Relaxed crystal structures

TaBeGa (C2/m), relaxed in r2SCAN:
{"group": "C2/m", "cell": {"a": 9.199, "b": 3.6, "c": 6.15, "beta": 129.1}, "sites": [["Ta", "4i", 0.0787, 0, 0.3361], ["Be", "4i", 0.3611, 0, 0.3232], ["Ga", "4i", 0.3279, 0, 0.9068]]}

NbRh6Be5 (Immm), relaxed in r2SCAN:
{"group": "Immm", "cell": {"a": 4.045, "b": 5.734, "c": 12.021}, "sites": [["Nb", "2a", 0, 0, 0], ["Rh", "4h", 0, 0.2306, 0.5], ["Rh", "8l", 0, 0.2594, 0.1716], ["Be", "2d", 0.5, 0, 0.5], ["Be", "4i", 0, 0, 0.3284], ["Be", "4j", 0.5, 0, 0.1613]]}

Hf2Be3 (Cmcm), relaxed in r2SCAN:
{"group": "Cmcm", "cell": {"a": 3.215, "b": 23.177, "c": 3.76}, "sites": [["Hf", "4c", 0, 0.0705, 0.25], ["Hf", "4c", 0, 0.7931, 0.25], ["Be", "4c", 0, 0.3835, 0.25], ["Be", "4c", 0, 0.4769, 0.25], ["Be", "4c", 0, 0.6661, 0.25]]}

Zr2AuBe2 (P4/mbm), relaxed in r2SCAN:
{"group": "P4/mbm", "cell": {"a": 6.38, "c": 3.849}, "sites": [["Zr", "4g", 0.1715, 0.6715, 0], ["Au", "2b", 0, 0, 0.5], ["Be", "4h", 0.3758, 0.8758, 0.5]]}

TaBeGa (P63/mmc), relaxed in r2SCAN:
{"group": "P6_3/mmc", "cell": {"a": 3.736, "c": 6.656}, "sites": [["Ta", "2a", 0, 0, 0], ["Be", "2c", "1/3", "2/3", 0.25], ["Ga", "2d", "1/3", "2/3", 0.75]]}
